Relaxed structures from a DFT study of GaMe3 adsorbed on β-Si3N4(0001) with 6.0 NH2 and 6.0 NH per nm²

They can include metastable forms and reference structures, such as a clean host or a free molecule. Learned potentials proposed many of the starting structures, and made any amorphous part.

A slab (C3GaH54N69Si45), relaxed in r2SCAN+rVV10 with the first 60 atoms held:
172
Lattice="13.1581 0 0 -6.5791 11.3953 0 0 0 30" pbc="T T F"
H 10.907 0.976 5
H 6.859 1.361 5
H 1.971 1.461 5
H 4.328 4.775 5
H 0.28 5.159 5
H 8.55 5.26 5
H -2.251 8.573 5
H 6.859 8.957 5
H 1.971 9.058 5
H 4.546 1.866 5.36
H -0.657 2.727 5.36
H 9.268 3.005 5.359
H -2.033 5.664 5.36
H 5.922 6.525 5.36
H 2.689 6.803 5.359
H 4.546 9.463 5.36
H -0.657 10.323 5.36
H -3.89 10.602 5.359
N 8.772 0 6.197
Si 10.487 0.212 6.197
Si 7.731 1.379 6.197
Si 1.52 2.207 6.197
N -0.203 2.392 6.197
N 4.609 2.426 6.197
N 8.752 2.779 6.197
N 2.193 3.798 6.197
Si 3.908 4.011 6.197
Si 1.152 5.177 6.197
Si 8.099 6.006 6.197
N -1.97 6.225 6.197
N 6.376 6.191 6.197
N 2.173 6.577 6.197
N -4.386 7.597 6.197
Si -2.672 7.809 6.197
Si 7.731 8.975 6.197
Si 1.52 9.804 6.197
N -0.203 9.989 6.197
N 4.609 10.023 6.197
N -4.406 10.375 6.197
N 4.386 0 7.649
N 10.985 1.02 7.649
N 1.97 1.372 7.649
N 6.782 1.406 7.649
Si 5.059 1.591 7.649
Si -1.152 2.42 7.649
Si 9.251 3.586 7.649
N -2.193 3.799 7.649
N 4.406 4.818 7.649
N 0.203 5.205 7.649
N 8.549 5.171 7.649
Si -1.52 5.389 7.649
Si 5.427 6.218 7.649
Si 2.672 7.384 7.649
N 4.386 7.597 7.649
N -2.173 8.617 7.649
N 1.97 8.969 7.649
N 6.782 9.003 7.649
Si 5.059 9.188 7.649
Si -1.152 10.017 7.649
Si -3.908 11.183 7.649
N 8.772 0 9.128
Si 10.492 0.201 9.101
Si 7.738 1.39 9.102
Si 1.505 2.207 9.102
N -0.219 2.391 9.094
N 4.617 2.413 9.096
N 8.759 2.792 9.094
N 2.191 3.797 9.128
Si 3.911 3.998 9.102
Si 1.158 5.187 9.102
Si 8.091 6.007 9.102
N -1.96 6.211 9.095
N 6.363 6.194 9.1
N 2.18 6.589 9.094
N -4.385 7.599 9.126
Si -2.663 7.796 9.103
Si 7.739 8.986 9.098
Si 1.504 9.806 9.101
N -0.222 9.988 9.097
N 4.618 10.01 9.094
N -4.401 10.391 9.099
N 10.993 1.001 10.555
N 1.953 1.38 10.558
N 6.794 1.414 10.555
Si 5.076 1.583 10.556
Si -1.161 2.407 10.557
Si 9.248 3.602 10.555
N -2.191 3.796 10.648
N 4.398 4.806 10.558
N 0.217 5.219 10.556
N 8.548 5.181 10.551
Si -1.504 5.384 10.558
Si 5.411 6.207 10.553
Si 2.661 7.403 10.553
N 4.38 7.597 10.647
N -2.173 8.596 10.559
N 1.952 8.976 10.555
N 6.794 9.008 10.554
Si 5.071 9.182 10.551
Si -1.166 10 10.561
Si -3.916 11.201 10.563
N -2.197 11.392 10.655
N -0.155 2.416 11.937
N 4.572 2.453 11.938
N 8.753 2.718 11.931
N -2.009 6.249 11.942
N 6.426 6.197 11.927
N 2.166 6.529 11.936
N -0.161 10.002 11.943
N 4.552 10.045 11.937
Si 10.473 0.232 12.018
Si 7.721 1.358 12.02
Si 1.539 2.212 12.024
Si 3.894 4.017 12.016
Si 1.139 5.165 12.023
Si 8.12 5.99 12.027
Si -2.676 7.818 12.029
Si 7.749 8.945 11.999
Si 1.533 9.804 12.021
N -4.419 10.327 11.95
N 2.192 3.808 12.177
N 8.772 7.583 12.17
N 2.192 11.391 12.176
H 4.147 1.822 12.618
H 9.506 2.676 12.618
H -0.505 3.079 12.628
H -2.413 5.618 12.633
H 4.083 9.42 12.595
H -3.665 10.288 12.637
H -0.506 10.665 12.636
H 2.886 6.564 12.652
H 5.884 6.236 12.78
H 6.075 9.805 13.297
N 10.914 1.129 13.424
N 6.727 1.277 13.427
N 2.121 1.402 13.421
N 0.15 5.092 13.433
N 8.655 5.155 13.427
N -2.267 8.716 13.436
N 2.111 8.978 13.427
H 8.385 4.19 13.54
N 4.385 4.865 13.461
H 6.164 8.22 13.518
N 6.749 9.051 13.459
H 1.831 0.458 13.621
H 11.894 1.324 13.567
H 6.038 1.998 13.577
H -0.518 5.829 13.6
H 1.741 8.058 13.618
H -1.3 8.922 13.633
H 5.315 4.655 13.8
H 3.734 4.74 14.226
H 10.487 0.795 14.278
H 7.206 1.034 14.282
H 2.162 1.95 14.268
H 0.609 4.798 14.283
H 8.6 5.67 14.294
H -2.789 8.493 14.271
H 2.139 9.541 14.266
H -3.656 10.511 15.059
H 7.03 6.603 15.496
Ga 7.247 9.208 15.536
H 8.73 7.069 15.724
H 4.648 9.161 15.696
C -4.433 10.501 15.827
H 5.238 10.829 15.753
H 1.778 0.126 15.952
C 7.697 7.322 15.982
C 5.434 9.809 16.098
H -3.943 10.223 16.766
H 7.596 7.167 17.06
H 5.332 9.809 17.186

A slab (C3GaH54N69Si45), relaxed in r2SCAN+rVV10 with the first 60 atoms held:
172
Lattice="13.1581 0 0 -6.5791 11.3953 0 0 0 30" pbc="T T F"
H 10.907 0.976 5
H 6.859 1.361 5
H 1.971 1.461 5
H 4.328 4.775 5
H 0.28 5.159 5
H 8.55 5.26 5
H -2.251 8.573 5
H 6.859 8.957 5
H 1.971 9.058 5
H 4.546 1.866 5.36
H -0.657 2.727 5.36
H 9.268 3.005 5.359
H -2.033 5.664 5.36
H 5.922 6.525 5.36
H 2.689 6.803 5.359
H 4.546 9.463 5.36
H -0.657 10.323 5.36
H -3.89 10.602 5.359
N 8.772 0 6.197
Si 10.487 0.212 6.197
Si 7.731 1.379 6.197
Si 1.52 2.207 6.197
N -0.203 2.392 6.197
N 4.609 2.426 6.197
N 8.752 2.779 6.197
N 2.193 3.798 6.197
Si 3.908 4.011 6.197
Si 1.152 5.177 6.197
Si 8.099 6.006 6.197
N -1.97 6.225 6.197
N 6.376 6.191 6.197
N 2.173 6.577 6.197
N -4.386 7.597 6.197
Si -2.672 7.809 6.197
Si 7.731 8.975 6.197
Si 1.52 9.804 6.197
N -0.203 9.989 6.197
N 4.609 10.023 6.197
N -4.406 10.375 6.197
N 4.386 0 7.649
N 10.985 1.02 7.649
N 1.97 1.372 7.649
N 6.782 1.406 7.649
Si 5.059 1.591 7.649
Si -1.152 2.42 7.649
Si 9.251 3.586 7.649
N -2.193 3.799 7.649
N 4.406 4.818 7.649
N 0.203 5.205 7.649
N 8.549 5.171 7.649
Si -1.52 5.389 7.649
Si 5.427 6.218 7.649
Si 2.672 7.384 7.649
N 4.386 7.597 7.649
N -2.173 8.617 7.649
N 1.97 8.969 7.649
N 6.782 9.003 7.649
Si 5.059 9.188 7.649
Si -1.152 10.017 7.649
Si -3.908 11.183 7.649
N 8.772 0.002 9.128
Si 10.492 0.202 9.102
Si 7.737 1.391 9.102
Si 1.504 2.207 9.103
N -0.22 2.39 9.095
N 4.62 2.415 9.099
N 8.759 2.792 9.094
N 2.193 3.797 9.125
Si 3.912 3.998 9.097
Si 1.156 5.183 9.101
Si 8.086 6.007 9.101
N -1.962 6.212 9.094
N 6.36 6.189 9.093
N 2.183 6.586 9.1
N -4.386 7.597 9.128
Si -2.665 7.797 9.102
Si 7.74 8.989 9.102
Si 1.507 9.808 9.102
N -0.219 9.989 9.096
N 4.617 10.012 9.094
N -4.398 10.392 9.098
N 0.212 5.199 10.55
N 10.991 1.001 10.556
N 1.952 1.383 10.56
N 6.797 1.417 10.557
Si 5.079 1.591 10.564
Si -1.164 2.408 10.559
Si 9.244 3.6 10.557
N 10.962 3.797 10.649
N 4.403 4.807 10.553
N 8.528 5.173 10.555
Si -1.506 5.383 10.554
Si 5.416 6.211 10.551
Si 2.669 7.404 10.553
N 4.389 7.602 10.647
N -2.173 8.604 10.555
N 1.963 8.982 10.558
N 6.798 9.016 10.555
Si 5.08 9.187 10.553
Si -1.167 10.007 10.556
Si -3.915 11.204 10.562
N 4.385 0.006 10.657
N -0.163 2.41 11.944
N 8.748 2.724 11.938
N 6.423 6.229 11.936
N -2.024 6.255 11.93
N 2.15 6.532 11.927
N -0.161 10.007 11.939
N 4.571 10.053 11.936
N -4.418 10.333 11.944
Si 10.482 0.23 12.023
Si 7.725 1.358 12.022
Si 1.531 2.207 12.029
N 4.574 2.466 11.952
Si 3.87 4.014 11.999
Si 1.125 5.167 12.026
Si 8.123 6.008 12.018
Si -2.685 7.829 12.02
Si 7.723 8.965 12.022
Si 1.531 9.813 12.016
N 2.179 3.807 12.167
N 8.769 7.6 12.176
N 2.201 11.391 12.176
H 4.163 1.833 12.639
H 9.498 2.695 12.628
H -0.507 3.078 12.633
H -2.437 5.623 12.616
H 6.117 6.948 12.594
H -3.67 10.3 12.636
H -0.495 10.692 12.618
H 4.245 9.412 12.653
H 2.442 6.99 12.781
H 5.444 5.045 13.295
N 10.912 1.122 13.434
N 6.728 1.256 13.418
N 2.114 1.408 13.436
N 0.133 5.119 13.423
N 8.679 5.178 13.424
N -2.258 8.73 13.427
N 6.718 8.875 13.426
N 4.452 4.844 13.453
H -0.57 5.834 13.537
H 4.029 5.771 13.481
N 2.02 8.964 13.462
H 1.808 0.468 13.637
H 11.884 1.331 13.602
H 6.059 1.983 13.613
H 8.359 4.231 13.572
H -1.29 8.968 13.577
H 6.108 9.654 13.625
H 1.366 8.271 13.806
H 2.247 9.59 14.223
H 10.427 0.871 14.283
H 7.182 0.952 14.267
H 2.179 1.975 14.27
H 0.599 4.9 14.292
H 8.623 5.716 14.277
H -2.711 8.44 14.282
H 7.178 8.548 14.265
H 4.482 1.799 15.2
Ga 4.34 4.407 15.544
H 6.615 5.648 15.649
H 2.094 5.734 15.55
H 1.761 3.989 15.651
H 5.293 6.822 15.692
H 5.995 2.425 15.878
C 4.908 2.538 15.883
C 2.437 4.786 15.977
C 5.619 5.843 16.06
H 4.566 2.272 16.889
H 2.324 4.869 17.062
H 5.725 5.923 17.145

A slab (C3GaH54N69Si45), relaxed in r2SCAN+rVV10 with the first 60 atoms held:
172
Lattice="13.1581 0 0 -6.5791 11.3953 0 0 0 30" pbc="T T F"
H 10.907 0.976 5
H 6.859 1.361 5
H 1.971 1.461 5
H 4.328 4.775 5
H 0.28 5.159 5
H 8.55 5.26 5
H -2.251 8.573 5
H 6.859 8.957 5
H 1.971 9.058 5
H 4.546 1.866 5.36
H -0.657 2.727 5.36
H 9.268 3.005 5.359
H -2.033 5.664 5.36
H 5.922 6.525 5.36
H 2.689 6.803 5.359
H 4.546 9.463 5.36
H -0.657 10.323 5.36
H -3.89 10.602 5.359
N 8.772 0 6.197
Si 10.487 0.212 6.197
Si 7.731 1.379 6.197
Si 1.52 2.207 6.197
N -0.203 2.392 6.197
N 4.609 2.426 6.197
N 8.752 2.779 6.197
N 2.193 3.798 6.197
Si 3.908 4.011 6.197
Si 1.152 5.177 6.197
Si 8.099 6.006 6.197
N -1.97 6.225 6.197
N 6.376 6.191 6.197
N 2.173 6.577 6.197
N -4.386 7.597 6.197
Si -2.672 7.809 6.197
Si 7.731 8.975 6.197
Si 1.52 9.804 6.197
N -0.203 9.989 6.197
N 4.609 10.023 6.197
N -4.406 10.375 6.197
N 4.386 0 7.649
N 10.985 1.02 7.649
N 1.97 1.372 7.649
N 6.782 1.406 7.649
Si 5.059 1.591 7.649
Si -1.152 2.42 7.649
Si 9.251 3.586 7.649
N -2.193 3.799 7.649
N 4.406 4.818 7.649
N 0.203 5.205 7.649
N 8.549 5.171 7.649
Si -1.52 5.389 7.649
Si 5.427 6.218 7.649
Si 2.672 7.384 7.649
N 4.386 7.597 7.649
N -2.173 8.617 7.649
N 1.97 8.969 7.649
N 6.782 9.003 7.649
Si 5.059 9.188 7.649
Si -1.152 10.017 7.649
Si -3.908 11.183 7.649
N 8.773 0 9.129
Si 10.494 0.201 9.103
Si 7.74 1.391 9.101
Si 1.506 2.211 9.103
N -0.219 2.394 9.096
N 4.616 2.414 9.094
N 8.762 2.793 9.095
N 2.192 3.801 9.129
Si 3.912 4 9.102
Si 1.157 5.19 9.104
Si 8.084 6.006 9.101
N -1.959 6.213 9.1
N 6.359 6.189 9.094
N 2.18 6.59 9.094
N -4.385 7.596 9.124
Si -2.666 7.797 9.097
Si 7.736 8.982 9.102
Si 1.509 9.805 9.101
N -0.218 9.988 9.092
N 4.62 10.011 9.096
N -4.398 10.387 9.102
Si -1.161 10.01 10.55
N 10.99 1.006 10.556
N 1.961 1.388 10.56
N 6.796 1.418 10.553
Si 5.078 1.59 10.554
Si -1.166 2.412 10.557
Si 9.244 3.606 10.558
N 4.411 4.8 10.555
N 0.217 5.22 10.562
N 8.531 5.178 10.553
Si -1.501 5.391 10.566
Si 5.415 6.206 10.556
Si 2.668 7.398 10.555
N 4.385 7.596 10.648
N -2.175 8.605 10.551
N 1.956 8.972 10.551
N 6.794 8.994 10.553
Si 5.077 9.182 10.557
Si -3.914 11.205 10.557
N 4.386 0.003 10.653
N -2.194 3.806 10.655
N -0.162 2.415 11.94
N 4.568 2.457 11.937
N 8.748 2.726 11.935
N 6.418 6.208 11.938
N 2.174 6.523 11.937
N -0.145 10.033 11.928
N 4.572 10.053 11.938
N -4.438 10.332 11.932
Si 10.482 0.23 12.022
Si 7.728 1.361 12.016
Si 1.531 2.22 12.021
Si 3.902 4.031 12.022
Si 1.145 5.163 12.028
Si 8.11 5.999 12.023
N -2.005 6.263 11.959
Si -2.708 7.814 11.998
Si 7.707 8.958 12.028
Si 1.553 9.805 12.016
N 8.777 0.001 12.175
N 2.199 3.801 12.18
N 8.762 7.598 12.169
H 4.217 1.817 12.643
H 9.498 2.692 12.625
H -0.503 3.087 12.627
H -2.439 5.627 12.63
H 2.926 6.491 12.624
H 6.071 6.868 12.633
H 4.16 9.424 12.627
H -0.452 10.744 12.593
H -4.107 10.751 12.79
H -1.112 8.789 13.303
N 10.906 1.133 13.431
N 6.723 1.278 13.423
N 4.337 4.923 13.432
N 0.152 5.08 13.437
N 8.685 5.171 13.408
N -2.122 8.681 13.428
N 6.734 8.887 13.443
N 2.11 8.97 13.417
H -2.463 9.639 13.356
N 2.04 1.386 13.459
H 1.793 8.018 13.538
H 11.878 1.355 13.587
H 6.097 2.051 13.595
H 8.383 4.224 13.577
H 5.312 5.121 13.598
H -0.517 5.816 13.607
H 6.052 9.609 13.616
H 1.453 0.642 13.812
H 2.271 2.003 14.226
H 10.453 0.833 14.282
H 7.211 1.012 14.268
H 3.858 4.663 14.282
H 0.632 4.82 14.286
H 8.777 5.703 14.261
H 7.208 8.595 14.286
H 1.995 9.485 14.28
H -4.474 10.029 15.294
H -3.019 11.028 15.401
H -2.676 5.929 15.526
H 0.199 7.977 15.649
Ga -2.349 8.523 15.555
H -0.059 9.728 15.599
C -3.505 10.128 15.794
H 8.95 6.735 15.943
C -0.434 8.789 16.02
C -3.121 6.771 16.063
H -3.709 10.31 16.853
H -2.922 6.609 17.126
H -0.295 8.84 17.103

A slab (C3GaH54N69Si45), relaxed in r2SCAN+rVV10 with the first 60 atoms held:
172
Lattice="13.1581 0 0 -6.5791 11.3953 0 0 0 30" pbc="T T F"
H 10.907 0.976 5
H 6.859 1.361 5
H 1.971 1.461 5
H 4.328 4.775 5
H 0.28 5.159 5
H 8.55 5.26 5
H -2.251 8.573 5
H 6.859 8.957 5
H 1.971 9.058 5
H 4.546 1.866 5.36
H -0.657 2.727 5.36
H 9.268 3.005 5.359
H -2.033 5.664 5.36
H 5.922 6.525 5.36
H 2.689 6.803 5.359
H 4.546 9.463 5.36
H -0.657 10.323 5.36
H -3.89 10.602 5.359
N 8.772 0 6.197
Si 10.487 0.212 6.197
Si 7.731 1.379 6.197
Si 1.52 2.207 6.197
N -0.203 2.392 6.197
N 4.609 2.426 6.197
N 8.752 2.779 6.197
N 2.193 3.798 6.197
Si 3.908 4.011 6.197
Si 1.152 5.177 6.197
Si 8.099 6.006 6.197
N -1.97 6.225 6.197
N 6.376 6.191 6.197
N 2.173 6.577 6.197
N -4.386 7.597 6.197
Si -2.672 7.809 6.197
Si 7.731 8.975 6.197
Si 1.52 9.804 6.197
N -0.203 9.989 6.197
N 4.609 10.023 6.197
N -4.406 10.375 6.197
N 4.386 0 7.649
N 10.985 1.02 7.649
N 1.97 1.372 7.649
N 6.782 1.406 7.649
Si 5.059 1.591 7.649
Si -1.152 2.42 7.649
Si 9.251 3.586 7.649
N -2.193 3.799 7.649
N 4.406 4.818 7.649
N 0.203 5.205 7.649
N 8.549 5.171 7.649
Si -1.52 5.389 7.649
Si 5.427 6.218 7.649
Si 2.672 7.384 7.649
N 4.386 7.597 7.649
N -2.173 8.617 7.649
N 1.97 8.969 7.649
N 6.782 9.003 7.649
Si 5.059 9.188 7.649
Si -1.152 10.017 7.649
Si -3.908 11.183 7.649
N 8.771 -0.001 9.129
Si 10.492 0.198 9.101
Si 7.737 1.388 9.101
Si 1.508 2.208 9.102
N -0.218 2.393 9.095
N 4.617 2.414 9.094
N 8.759 2.792 9.092
N 2.195 3.798 9.129
Si 3.916 3.999 9.104
Si 1.161 5.187 9.103
Si 8.085 6.008 9.096
N -1.965 6.212 9.102
N 6.36 6.186 9.1
N 2.183 6.589 9.096
N 8.77 7.597 9.124
Si -2.668 7.802 9.102
Si 7.738 8.989 9.101
Si 1.505 9.803 9.103
N -0.22 9.986 9.096
N 4.617 10.008 9.095
N -4.399 10.39 9.094
Si 9.249 3.597 10.55
N 4.385 0.001 10.648
N 10.987 1.002 10.553
N 1.951 1.377 10.555
N 6.792 1.418 10.552
Si 5.073 1.587 10.556
Si -1.162 2.404 10.554
N 4.412 4.799 10.562
N 0.221 5.205 10.56
N 8.54 5.178 10.551
Si -1.498 5.384 10.557
Si 5.419 6.201 10.566
Si 2.672 7.401 10.557
N -2.187 8.611 10.553
N 1.955 8.972 10.556
N 6.798 9.015 10.553
Si 5.079 9.183 10.558
Si -1.166 10.005 10.557
Si -3.912 11.199 10.556
N -2.191 3.796 10.653
N 4.392 7.594 10.656
N -0.156 2.412 11.937
N 4.562 2.453 11.937
N 8.761 2.707 11.928
N -1.993 6.274 11.932
N 2.172 6.529 11.94
N -0.159 10.005 11.938
N 4.565 10.053 11.935
N -4.412 10.33 11.938
Si 10.473 0.224 12.016
Si 7.715 1.35 12.016
Si 1.54 2.202 12.022
Si 3.898 4.024 12.028
Si 1.156 5.162 12.021
Si 8.12 6.035 11.997
N 6.426 6.202 11.959
Si -2.675 7.838 12.029
Si 7.719 8.969 12.023
Si 1.537 9.799 12.022
N 2.191 3.792 12.18
N -4.38 7.605 12.169
N 2.191 11.39 12.175
H 4.159 1.817 12.625
H 9.53 2.616 12.593
H -0.535 3.036 12.644
H 2.924 6.489 12.627
H 6.092 6.896 12.629
H 4.162 9.421 12.626
H -3.667 10.301 12.632
H -0.498 10.676 12.628
H -1.794 5.778 12.791
H 8.165 4.166 13.305
N 10.903 1.136 13.423
N 6.714 1.286 13.418
N 2.095 1.379 13.432
N 4.322 4.926 13.437
H 9.577 4.911 13.359
N 8.577 5.095 13.429
N -2.25 8.715 13.444
N 6.714 8.885 13.408
N 2.106 8.98 13.431
H 6.048 2.035 13.54
N 0.179 5.136 13.459
H 1.779 0.436 13.598
H 11.885 1.291 13.596
H 5.294 5.138 13.607
H 1.812 8.028 13.587
H -1.283 8.945 13.617
H 6.048 9.621 13.579
H -0.173 6.015 13.813
H 0.599 4.628 14.226
H 10.428 0.848 14.268
H 7.216 1.124 14.281
H 2.108 1.924 14.282
H 3.855 4.642 14.286
H -2.739 8.45 14.286
H 7.129 8.537 14.26
H 2.072 9.524 14.282
H -2.232 6.456 15.289
H -2.099 4.696 15.396
H 6.476 6.958 15.537
H 8.453 2.788 15.603
H 6.809 3.444 15.65
Ga 8.557 5.374 15.555
C -2.632 5.568 15.79
H 7.944 7.88 15.942
C 7.828 3.584 16.023
C 7.431 6.921 16.067
H -2.37 5.654 16.848
H 7.8 3.44 17.106
H 7.199 6.832 17.132

A slab (C3GaH54N69Si45), relaxed in r2SCAN+rVV10 with the first 60 atoms held:
172
Lattice="13.1581 0 0 -6.5791 11.3953 0 0 0 30" pbc="T T F"
H 10.907 0.976 5
H 6.859 1.361 5
H 1.971 1.461 5
H 4.328 4.775 5
H 0.28 5.159 5
H 8.55 5.26 5
H -2.251 8.573 5
H 6.859 8.957 5
H 1.971 9.058 5
H 4.546 1.866 5.36
H -0.657 2.727 5.36
H 9.268 3.005 5.359
H -2.033 5.664 5.36
H 5.922 6.525 5.36
H 2.689 6.803 5.359
H 4.546 9.463 5.36
H -0.657 10.323 5.36
H -3.89 10.602 5.359
N 8.772 0 6.197
Si 10.487 0.212 6.197
Si 7.731 1.379 6.197
Si 1.52 2.207 6.197
N -0.203 2.392 6.197
N 4.609 2.426 6.197
N 8.752 2.779 6.197
N 2.193 3.798 6.197
Si 3.908 4.011 6.197
Si 1.152 5.177 6.197
Si 8.099 6.006 6.197
N -1.97 6.225 6.197
N 6.376 6.191 6.197
N 2.173 6.577 6.197
N -4.386 7.597 6.197
Si -2.672 7.809 6.197
Si 7.731 8.975 6.197
Si 1.52 9.804 6.197
N -0.203 9.989 6.197
N 4.609 10.023 6.197
N -4.406 10.375 6.197
N 4.386 0 7.649
N 10.985 1.02 7.649
N 1.97 1.372 7.649
N 6.782 1.406 7.649
Si 5.059 1.591 7.649
Si -1.152 2.42 7.649
Si 9.251 3.586 7.649
N -2.193 3.799 7.649
N 4.406 4.818 7.649
N 0.203 5.205 7.649
N 8.549 5.171 7.649
Si -1.52 5.389 7.649
Si 5.427 6.218 7.649
Si 2.672 7.384 7.649
N 4.386 7.597 7.649
N -2.173 8.617 7.649
N 1.97 8.969 7.649
N 6.782 9.003 7.649
Si 5.059 9.188 7.649
Si -1.152 10.017 7.649
Si -3.908 11.183 7.649
N 8.772 0 9.132
Si 10.493 0.201 9.102
Si 7.738 1.39 9.101
Si 1.506 2.208 9.102
N -0.219 2.392 9.095
N 4.617 2.413 9.095
N 8.76 2.792 9.095
N 2.193 3.798 9.132
Si 3.914 3.999 9.102
Si 1.159 5.189 9.102
Si 8.085 6.006 9.102
N -1.962 6.211 9.095
N 6.36 6.19 9.095
N 2.181 6.59 9.095
N -4.386 7.597 9.132
Si -2.665 7.797 9.101
Si 7.738 8.987 9.102
Si 1.506 9.805 9.102
N -0.219 9.989 9.095
N 4.617 10.01 9.095
N -4.398 10.389 9.095
N 10.989 1.003 10.557
N 1.952 1.375 10.556
N 6.794 1.419 10.556
Si 5.075 1.588 10.556
Si -1.164 2.408 10.557
Si 9.246 3.602 10.557
N -2.193 3.799 10.65
N 4.411 4.802 10.556
N 0.216 5.217 10.557
N 8.532 5.175 10.557
Si -1.504 5.385 10.557
Si 5.416 6.207 10.557
Si 2.667 7.399 10.557
N 4.386 7.597 10.649
N -2.168 8.6 10.556
N 1.952 8.973 10.556
N 6.795 9.017 10.556
Si 5.074 9.184 10.557
Si -1.162 10.005 10.556
Si -3.912 11.198 10.556
N 4.386 0 10.653
N -0.158 2.42 11.939
N 4.561 2.455 11.937
N 8.752 2.725 11.939
N 6.423 6.219 11.937
N -2.016 6.251 11.939
N 2.174 6.522 11.937
N -0.154 10.017 11.938
N 4.561 10.05 11.938
N -4.404 10.318 11.937
Si 10.476 0.228 12.021
Si 7.724 1.362 12.017
Si 1.537 2.209 12.017
Si 3.896 4.029 12.02
Si 1.144 5.161 12.021
Si 8.117 6.007 12.021
Si -2.682 7.824 12.017
Si 7.721 8.957 12.021
Si 1.541 9.804 12.021
N 8.771 0 12.185
N 2.193 3.797 12.185
N -4.385 7.598 12.185
H 4.143 1.82 12.616
H 9.509 2.68 12.621
H -0.496 3.099 12.621
H -2.434 5.618 12.621
H 2.929 6.479 12.621
H 6.082 6.894 12.621
H 4.145 9.417 12.621
H -3.644 10.271 12.614
H -0.495 10.697 12.616
N 10.915 1.129 13.429
N 6.714 1.302 13.423
N 2.092 1.364 13.424
N 4.336 4.935 13.424
N 0.144 5.089 13.428
N 8.679 5.177 13.429
N -2.229 8.727 13.425
N 6.718 8.887 13.426
N 2.105 8.971 13.425
H 1.746 0.422 13.545
H 6.077 2.077 13.548
H -1.24 8.894 13.549
H 11.894 1.335 13.565
H 8.365 4.228 13.566
H 5.316 5.137 13.56
H -0.524 5.835 13.565
H 1.793 8.02 13.559
H 6.05 9.632 13.56
H 10.483 0.804 14.283
H 7.216 1.109 14.28
H 2.006 1.891 14.283
H 3.904 4.621 14.282
H 0.64 4.876 14.282
H 8.616 5.715 14.282
H -2.644 8.383 14.28
H 7.207 8.674 14.284
H 2.046 9.501 14.283
H 4.288 2.382 14.994
H -4.174 10.116 15.001
H -0.088 10.275 14.984
Ga 4.405 0.009 15.9
C 4.534 1.969 15.974
C -0.542 10.31 15.977
C -3.937 10.536 15.981
H 5.531 2.32 16.245
H -0.736 9.284 16.293
H -4.738 11.225 16.255
H 3.815 2.377 16.69
H -3.929 9.709 16.696
H 0.191 10.752 16.657
